Relaxed structures: amorphous Sb20Ge14Se50S16

A learned potential made each cell by melting and quenching, and DFT then relaxed it at 0 K.

A cell of the glass, with its volume free (14 Ge, 16 S, 20 Sb and 50 Se atoms), relaxed in r2SCAN+rVV10:
100
Lattice="14.3049 0 0 0 14.3049 0 0 0 14.3049" pbc="T T T"
Ge 10.32 13.36 0.079
Se 9.046 1.079 0.282
Ge 6.013 4.344 0.305
S 9.44 11.346 0.263
Se 6.012 12.241 0.461
Sb 12.873 4.612 0.681
Sb 3.12 2.967 0.824
Se 13.185 11.214 0.836
Sb 5.901 9.752 0.96
Se 14.267 1.096 1.097
Se 7.169 6.138 1.417
Se 3.65 8.943 1.39
Se 2.119 12.22 1.355
S 5.472 2.629 1.638
Se 12.932 8.917 1.623
S 11.089 13.932 2.099
Sb 4.252 13.518 2.152
Se 12.143 6.275 2.627
Sb 8.705 11.746 2.615
Ge 0.962 13.856 2.603
Se 7.713 9.318 2.698
Ge 12.151 12.09 2.763
S 8.909 3.321 3.052
Se 1.56 5.106 3.237
Se 12.821 2.788 3.548
Ge 7.579 5.033 3.489
S 10.704 10.751 3.756
S 2.489 0.483 3.895
S 4.891 11.835 3.887
Ge 13.624 5.004 3.978
Se 6.837 0.526 4.084
Sb 3.378 7.442 4.226
Se 1.659 9.525 4.326
Se 13.765 12.965 4.261
Se 5.493 4.63 4.629
S 8.442 6.373 5.066
Se 10.566 0.455 5.23
Sb 8.581 2.169 5.25
Sb 2.928 12.13 5.324
Se 5.449 8.575 5.478
Ge 12.153 2.131 5.711
Sb 1.769 4.418 5.926
Ge 6.359 6.431 5.969
S 13.812 5.446 6.135
S 12.676 8.941 6.071
Se 7.437 11.45 6.136
Ge 6.705 13.653 6.085
S 2.922 6.504 6.492
S 10.826 3.761 6.562
Sb 0.766 9.221 6.749
S 4.03 1.75 6.795
Se 14.091 1.566 6.865
Se 4.366 13.86 7.004
Se 0.232 11.82 7.259
Se 3.97 10.626 7.407
Se 11.004 12.019 7.593
Se 7.977 0.368 7.794
Ge 11.582 9.766 7.823
Sb 6.817 3.447 8.218
Se 10.028 8.027 8.21
Se 6.231 6.021 8.282
Sb 8.477 12.102 8.498
Ge 10.872 3.226 8.74
Ge 3.385 2.136 8.967
Se 1.954 4.047 9.023
Se 11.492 0.961 9.319
Sb 14.165 2.371 9.558
Se 0.326 11.404 9.567
Sb 3.629 12.13 9.626
Se 1.961 0.341 9.657
Se 12.581 4.493 9.746
Se 6.606 9.303 9.702
Se 8.891 3.951 9.764
Se 0.119 7.526 9.844
Se 2.277 8.186 9.761
Se 13.025 9.723 9.946
Ge 8.845 8.661 10.212
Se 5.848 13.117 10.234
Se 5.283 2.754 10.258
Se 8.481 0.312 11.045
Se 9.654 10.558 11.265
Se 8.799 6.69 11.534
Sb 6.869 10.839 11.826
Sb 10.709 1.443 11.851
Se 3.9 10.869 11.991
Se 14.038 2.482 12.295
S 11.962 8.005 12.361
Sb 2.933 8.469 12.389
Se 11.785 13.455 12.537
Se 7.379 3.656 12.804
Se 0.794 9.799 12.891
Sb 6.98 1.048 13.003
Sb 0.908 0.299 13.109
Se 3.389 1.138 13.297
S 6.658 8.646 13.305
Sb 10.035 7.356 13.727
Se 10.664 4.786 13.76
Ge 13.66 8.135 13.788
Se 0.466 6.071 13.896
S 3.989 4.993 13.961

A cell of the glass, with its volume free (14 Ge, 16 S, 20 Sb and 50 Se atoms), relaxed in r2SCAN+rVV10:
100
Lattice="14.4051 0 0 0 14.4051 0 0 0 14.4051" pbc="T T T"
Se 6.202 2.039 0.329
Se 4.139 2.996 0.749
S 12.455 7.674 0.694
Sb 2.088 5.795 0.766
Ge 7.326 7.043 0.847
Sb 2.492 0.969 1.114
Ge 13.232 9.7 1.074
Se 4.342 10.002 1.051
Se 7.843 9.262 1.215
Ge 12.251 0.477 1.426
Se 2.397 11.258 1.379
S 10.108 14.303 1.49
Se 13.944 13.25 1.594
S 8.69 2.999 2.437
Se 0.82 9.784 2.458
Se 11.518 10.467 2.508
Sb 7.006 1.219 2.75
Se 6.54 5.955 2.802
Se 0.58 6.247 2.834
S 12.48 2.033 3.098
Se 3.728 14.209 3.162
Sb 5.8 9.648 3.254
Se 7.304 11.876 3.343
Se 10.582 5.773 3.376
Sb 13.354 11.826 3.8
Se 1.847 3.136 4.049
Ge 8.429 6.288 4.215
Se 2.407 6.94 4.157
Se 5.648 2.899 4.272
Sb 10.002 3.422 4.427
Ge 3.654 1.687 4.544
S 3.853 10.823 4.643
S 11.455 13.276 4.669
Se 0.594 14.303 4.846
Ge 12.76 0.626 4.856
Se 8.417 8.457 5.134
Se 8.756 0.397 5.49
Sb 2.467 4.939 5.848
Se 0.064 8.766 5.828
Sb 7.583 12.456 5.803
Se 8.175 4.709 5.968
Se 12.294 9.722 5.965
Se 14.286 4.828 6.259
S 4.64 7.603 6.308
Ge 4.239 9.821 6.52
S 12.33 1.775 6.747
Se 5.422 13.647 6.71
S 3.5 1.113 6.753
Se 9.933 11.631 6.837
Sb 6.825 1.496 6.9
Sb 0.995 1.343 7.013
Sb 6.961 7.744 7.2
Ge 14.208 6.922 7.338
Se 6.4 10.303 7.562
S 2.694 10.478 7.977
Ge 11.867 9.283 8.254
Se 12.059 6.939 8.354
Se 9.517 9.842 8.395
Se 0.521 13.688 8.541
Sb 12.429 0 8.558
Se 5.732 4.274 8.597
Se 1.661 7.089 8.77
S 2.289 3.298 9.006
S 9.467 4.794 9.101
Se 8.206 1.222 9.17
Ge 7.704 3.485 9.676
Se 13.267 10.556 9.725
Sb 4.176 11.091 9.878
Sb 1.072 5.019 10.278
Se 12.723 1.831 10.387
Sb 10.053 12.01 10.501
S 7.602 12.132 10.539
Sb 4.253 3.3 10.562
Se 4.297 8.61 10.655
Se 7.741 7.364 10.759
S 4.909 14.215 10.916
Se 10.529 4.815 11.041
Se 2.134 11.757 11.412
S 13.073 7.423 11.59
Se 3.211 5.394 11.698
Ge 12.53 9.585 11.806
Se 7.25 3.651 11.997
Se 10.191 9.844 12.024
Sb 7.259 14.096 12.049
Sb 13.795 0.177 12.111
S 1.715 1.152 12.226
Ge 8.603 5.66 12.162
Ge 3.116 13.778 12.157
Se 10.41 13.873 12.347
Sb 6.238 8.807 12.362
Se 13.66 10.904 13.442
Ge 13.977 7.057 13.586
Se 5.487 6.729 13.776
Se 1.709 8.004 13.794
Se 12.92 1.801 13.97
Se 14.384 4.771 13.957
Se 7.237 12.6 14.248
Se 9.266 5.918 14.386
Sb 9.84 12.319 14.388
Se 3.919 13.573 14.372

A cell of the glass, with its volume free (14 Ge, 16 S, 20 Sb and 50 Se atoms), relaxed in r2SCAN+rVV10:
100
Lattice="14.4857 0 0 0 14.4857 0 0 0 14.4857" pbc="T T T"
Sb 9.697 0.436 0.077
Se 6.863 7.862 0.177
Se 11.616 11.176 0.232
Ge 14.356 3.219 0.408
S 1.861 2.303 0.677
Se 8.554 9.327 0.881
S 0.493 13.069 0.916
Sb 5.655 3.041 1.133
Se 10.001 4.623 1.374
Se 3.693 10.936 1.385
Se 12.815 1.746 1.504
Se 13.916 5.181 1.658
Se 2.19 7.272 1.795
Ge 13.305 11.816 1.775
S 6.604 14.1 2.023
Ge 12.006 3.866 2.321
Se 6.47 5.238 2.308
Ge 2.199 12.535 2.303
S 13.982 9.763 2.398
Sb 8.536 12.663 2.498
Se 3.3 0.133 2.665
Se 7.356 10.386 2.688
Se 12.288 12.977 3.544
Sb 8.64 4.603 3.614
Sb 2.665 8.964 3.702
Ge 5.311 14.062 3.828
Se 12.416 7.15 3.973
Se 5.135 8.314 4.048
Se 8.539 7.145 4.125
S 1.401 12.092 4.347
Sb -0.001 14.154 4.348
Ge 13.035 9.451 4.405
Se 11.726 3.685 4.65
Se 2.317 2.908 4.844
Se 10.82 10.124 4.891
Sb 4.376 6.026 5.028
Se 5.238 11.94 4.952
Se 8.887 13.401 4.974
Se 5.86 1.435 5.219
Sb 13.949 5.111 5.172
Se 2 7.117 5.546
Sb 10.483 7.609 5.777
Ge 7.267 12.181 6.191
Se 14.313 9.775 6.368
Sb 3.589 1.411 6.525
Se 0.562 2.738 6.532
Se 8.072 10 6.732
Se 13.42 13.928 6.668
Se 8.268 4.336 7.191
Se 10.765 1.989 7.32
Se 5.312 6.962 7.284
Se 13.048 5.89 7.431
Sb 12.557 11.44 7.584
Sb 2.243 4.743 8.003
Se 10.395 12.858 8.065
S 6.852 13.284 8.116
S 4.128 3.1 8.259
Sb 12.779 3.37 8.411
Sb 3.004 10.077 8.446
Ge 6.94 5.751 8.479
S 3.089 12.599 8.452
Ge 9.456 10.765 8.567
Se 11.329 9.362 8.749
S 5.43 9.821 8.78
Sb 9.266 2.927 9.171
Sb 0.492 14.143 9.248
S 8.16 7.47 9.301
Ge 6.335 11.661 9.627
Se 3.017 6.837 9.674
Se 13.987 11.749 9.668
Se 12.779 0.856 10.108
Se 0.842 4.01 10.111
Se 11.173 4.433 10.145
Se 6.308 4.837 10.613
Se 8.336 10.874 10.628
Ge 3.062 12.431 10.696
S 13.753 7.517 10.784
Ge 1.127 6.24 10.906
Se 2.379 10.166 10.95
Ge 7.514 6.775 11.323
Se 5.284 12.72 11.472
Se 1.607 13.959 11.714
Sb 6.592 1.335 12.435
Se 6.192 8.409 12.469
Se 10.542 1.865 12.597
Se 9.359 5.927 12.564
Sb 13.021 1.086 12.684
Se 10.56 8.008 12.729
S 13.775 3.491 12.783
Sb 2.987 2.711 12.996
Ge 14.047 7.766 12.987
S 1.318 6.318 13.178
Se 7.783 13.702 13.27
Se 11.21 13.044 13.381
S 4.504 0.878 13.692
Se 0.42 9.847 13.747
Se 4.523 4.614 13.889
S 12.115 7.4 14.141
S 7.659 2.782 14.163
Sb 2.784 8.866 14.341

A cell of the glass, with its volume free (14 Ge, 16 S, 20 Sb and 50 Se atoms), relaxed in r2SCAN+rVV10:
100
Lattice="14.3378 0 0 0 14.3378 0 0 0 14.3378" pbc="T T T"
Ge 10.79 5.009 0.055
Sb 4.662 5.448 0.327
Se 2.109 10.628 0.314
Ge 12.085 10.52 0.447
Sb 4.172 0.984 0.47
Se 2.542 6.967 0.617
Se 8.76 5.926 0.782
Sb 13.269 7.392 0.759
Se 5.929 13.396 0.805
Se 1.681 3.149 1.093
Se 10.747 0.529 1.207
Se 7.516 2.625 1.249
Ge 12.525 2.111 1.493
Se 11.136 8.731 1.64
Se 4.031 10.489 1.792
Se 13.128 12.075 1.943
Se 11.78 4.284 2.105
Se 3.771 3.988 2.323
Sb 7.534 0.227 2.438
Se 2.789 14.178 2.469
Se 9.223 11.497 2.55
Ge 1.348 1.674 2.925
Sb 1.767 10.954 2.972
Sb 2.576 6.849 3.236
S 13.523 1.308 3.352
Se 0.656 8.679 3.431
Sb 11.248 12.712 3.674
S 0.608 5.398 3.839
Se 6.611 5.463 3.76
S 8.607 8.247 3.984
Se 5.664 0.424 4.257
Sb 5.754 10.366 4.61
Ge 9.158 10.33 4.654
S 2.174 2.193 4.94
Sb 5.203 3.625 5.047
Se 10.938 3.308 5.339
Ge 7.204 7.113 5.326
Se 11.394 10.675 5.333
Se 3.759 11.778 5.425
Ge 1.525 4.287 5.514
Se 11.655 6.927 5.505
S 9.111 0.333 5.62
Se 5.341 8.324 6.15
Se 7.634 11.405 6.071
Ge 6.993 0.822 6.192
Se 3.54 5.209 6.382
Ge 12.191 4.866 6.601
Se 0.447 11.732 6.565
Se 12.636 0.207 6.781
S 6.775 2.924 6.912
S 8.126 5.989 7.021
Sb 10.48 1.621 7.224
Se 2.128 8.469 7.181
Ge 2.537 10.805 7.246
Ge 10.131 6.882 7.334
Sb 13.939 9.325 7.258
Se 0.027 4.295 7.377
Se 6.086 13.707 7.866
Se 1.945 0.68 8.024
Se 9.839 9.115 8.112
S 11.125 5.297 8.568
Se 2.455 2.811 9.032
Ge 13.086 0.105 9.101
Se 7.67 9.049 9.15
Se 8.015 13.609 9.189
Se 3.486 11.525 9.263
Se 5.461 5.38 9.561
S 0.903 13.884 9.579
S 13.693 7.574 9.842
Se 13.866 9.773 9.784
Sb 1.655 6.519 9.869
Se 11.516 12.894 9.976
Se 12.753 2.247 10.057
Sb 4.554 9.323 10.293
Sb 7.972 1.638 10.45
S 5.514 1.607 10.618
Sb 7.618 6.19 10.823
Sb 9.068 10.382 11.036
Sb 0.845 2.503 11.08
Ge 5.418 3.727 11.283
Se 0.335 4.995 11.54
Se 2.573 8.242 11.6
Se 5.085 11.257 11.984
S 9.838 8.349 12.224
S 7.358 4.102 12.279
S 14.153 12.55 12.266
Sb 11.976 13.717 12.417
Se 6.2 7.551 12.531
Se 8.527 0.171 12.55
Se 3.6 3.971 12.771
Se 7.263 11.058 12.84
Se 10.595 3.206 12.876
S 2.972 14.206 12.955
S 12.118 6.289 13.204
Se 13.754 9.443 13.507
Se 10.494 11.783 13.531
Ge 9.216 1.792 14.149
Se 14.03 1.893 14.055
Sb 8.24 8.314 14.084
Sb 1.08 13.349 14.257

A cell of the glass, with its volume free (14 Ge, 16 S, 20 Sb and 50 Se atoms), relaxed in r2SCAN+rVV10:
100
Lattice="14.2495 0 0 0 14.2495 0 0 0 14.2495" pbc="T T T"
Se 13.519 2.003 0.097
Se 9.956 3.762 0.248
Sb 2.499 3.308 0.555
S 8.55 9.124 0.695
S 5.525 10.808 0.753
Se 8.336 5.338 0.923
Ge 6.359 8.75 0.885
S 10.565 0.329 1.084
Sb 8.111 0.434 1.44
S 4.33 4.669 1.496
Se 2.057 9.237 1.744
Sb 3.491 11.402 1.963
Se 14.217 12.626 2.285
Se 12.573 8.876 2.393
S 5.706 7.587 2.678
Se 11.477 4.822 2.756
Ge 0.209 10.309 2.793
Se 4.744 0.932 2.921
S 1.488 3.399 2.917
Se 11.448 1.03 2.963
Se 8.106 2.866 3.178
Sb 9.915 6.833 3.176
Ge 3.221 4.705 3.427
Se 8.361 12.929 3.389
Ge 6.09 2.411 4.227
Ge 6.113 9.02 4.348
Se 2.44 6.763 4.369
Ge 10.363 13.734 4.397
Sb 13.385 5.509 4.513
Se 8.373 9.643 4.513
Se 4.423 10.675 4.517
Se 12.167 7.972 4.591
Se 3.691 14.22 4.789
Se 11.436 11.667 4.985
Se 4.808 4.211 5.109
Se 0.763 10.47 5.076
S 8.781 5.909 5.156
Se 0.024 0.26 5.279
Sb 5.801 12.932 5.629
Ge 13.632 12.279 5.762
Sb 9.122 2.606 6.084
Se 11.969 3.952 6.054
S 5.799 7.852 6.218
Se 6.702 1.39 6.318
S 10.293 0.444 6.4
Se 1.336 3.393 6.603
Sb 8.298 7.885 6.588
Sb 2.323 5.862 6.859
S 14.213 6.603 7.065
Sb 0.849 0.347 7.749
Se 11.297 9.452 7.687
Se 2.551 8.919 7.876
Se 8.006 11.542 7.894
Se 4.418 12.617 7.856
Se 6.933 5.46 7.991
Sb 13.605 4.297 8.068
Se 14.137 12.117 8.069
Sb 10.614 11.906 8.251
Se 12.835 1.278 8.732
Se 4.664 2.484 8.689
Se 9.442 2.586 8.754
Se 10.718 6.127 8.752
Sb 4.886 8.748 9.136
Ge 5.049 0.211 9.216
Ge 8.856 4.766 9.343
Se 5.261 6.127 9.546
Sb 10.772 8.452 10.031
Ge 1.568 8.631 10.029
Se 8.115 8.476 10.168
Ge 8.03 10.856 10.166
Se 7.172 0.291 10.365
S 0.659 6.647 10.471
Se 14.035 10.06 10.691
S 3.473 0.014 10.782
Se 13.663 0.499 10.824
Ge 3.614 2.284 10.833
Se 1.481 3.288 10.798
Se 10.155 11.6 10.891
S 6.154 11.169 11.35
S 8.091 4.772 11.427
Se 3.485 8.891 11.392
S 12.519 4.202 11.611
Sb 2.664 5.465 11.585
Se 10.384 1.158 11.807
Ge 12.535 2.069 12.243
Ge 6.566 13.202 12.239
Se 4.682 3.398 12.584
Sb 8.444 2.627 12.685
Se 11.915 7.269 12.926
Sb 14.076 8.665 12.935
Sb 8.593 7.245 13.302
Se 5.971 7.353 13.277
Se 2.218 11.942 13.461
Se 8.361 12.819 13.685
Se 2.799 0.017 13.817
Sb 12.92 4.902 13.937
Se 1.399 5.624 13.96
Sb 13.916 12.554 13.979
S 12.748 10.415 14.091
Se 5.088 13.935 14.067

A cell of the glass, with its volume free (14 Ge, 16 S, 20 Sb and 50 Se atoms), relaxed in r2SCAN+rVV10:
100
Lattice="14.524 0 0 0 14.524 0 0 0 14.524" pbc="T T T"
Sb 13.34 3.407 0.042
Ge 5.568 1.52 0.207
Se 5.078 13.764 0.197
Sb 2.592 7.226 0.681
Ge 0.132 9.754 1.011
Se 0.813 12.032 1.061
Sb 1.95 3.423 1.249
Se 4.816 8.528 1.276
S 10.443 0.304 1.444
Sb 8.293 13.61 1.351
Se 9.811 4.003 1.457
Sb 11.777 12.04 1.453
Ge 8.043 5.589 1.69
Se 12.361 9.425 1.699
S 8.877 7.639 1.757
Se 9.337 11.318 1.984
S 5.533 2.528 2.202
S 14.267 3.574 2.348
Se 3.257 5.403 2.302
S 1.282 8.469 2.377
Se 2.283 0.405 2.579
Se 4.12 11.496 2.887
Se 10.198 1.297 3.416
Sb 1.741 12.464 3.501
Se 13.576 14.395 3.529
Ge 4.191 1.373 3.59
Se 7.053 5.364 3.812
Sb 7.536 7.954 3.834
Se 12.514 10.679 3.85
Se 13.168 6.885 4.298
S 5.67 0.114 4.677
S 3.426 3.152 4.766
Sb 10.807 5.935 4.896
Ge 4.697 10.675 5.011
Se 9.962 14.153 5.025
Se 7.054 11.137 5.116
S 12.467 2.892 5.343
S 4.241 8.515 5.291
Sb 12.353 13.066 5.355
Sb 14.477 1.475 5.455
Se 9.478 8.093 5.521
Se 0.661 10.057 5.82
Ge 13.935 8.059 6.181
Ge 4.839 13.949 6.643
Se 3.524 11.963 6.663
Ge 4.261 2.824 6.799
Se 6.619 2.905 6.931
Sb 2.574 8.879 7.167
Se 9.97 11.688 7.159
Se 1.072 6.763 7.283
S 12.094 8.725 7.296
Ge 7.57 11.751 7.348
Se 13.55 14.369 7.303
Se 10.926 5.383 7.413
Se 3.255 0.845 7.662
Sb 12.165 3.107 7.747
Se 0.286 3.455 7.946
Se 6.777 13.894 7.993
Se 3.724 4.624 8.234
Se 7.224 6.558 8.431
Ge 6.095 4.513 8.619
Se 9.653 0.66 9.083
Se 7.275 10.268 9.164
Sb 10.565 12.744 9.438
Ge 12.515 8.566 9.461
Se 13.644 10.593 9.854
Sb 2.112 12.344 10.09
Se 3.028 9.941 10.22
Se 13.521 6.581 10.32
Sb 0.813 3.461 10.523
S 10.072 4.786 10.591
Se 8.403 11.71 10.642
Se 10.5 8.534 10.724
Se 6.584 3.835 10.825
S 1.323 1.042 10.927
Sb 7.938 6.057 10.907
Se 12.916 3.071 11.342
Se 9.927 1.084 11.377
Ge 11.388 6.412 11.354
Se 4.182 13.235 11.376
Sb 13.566 0.467 11.829
Sb 7.614 0.16 12.218
Se 4.393 7.385 12.215
Ge 13.652 10.91 12.231
S 0.759 12.51 12.218
Sb 3.7 9.86 12.729
Se 6.118 10.845 12.924
Se 11.688 11.809 13.027
Se 4.066 2.416 13.139
Se 7.622 9.042 13.21
Sb 2.952 0.035 13.265
Se 0.094 8.958 13.269
S 8.706 12.949 13.563
Se 10.007 4.198 13.665
Se 11.44 6.143 13.709
S 0.929 4.458 13.765
Ge 5.966 7.538 14.001
S 7.689 1.817 14.088
Se 13.989 0.826 14.348
Se 6.631 5.287 14.298
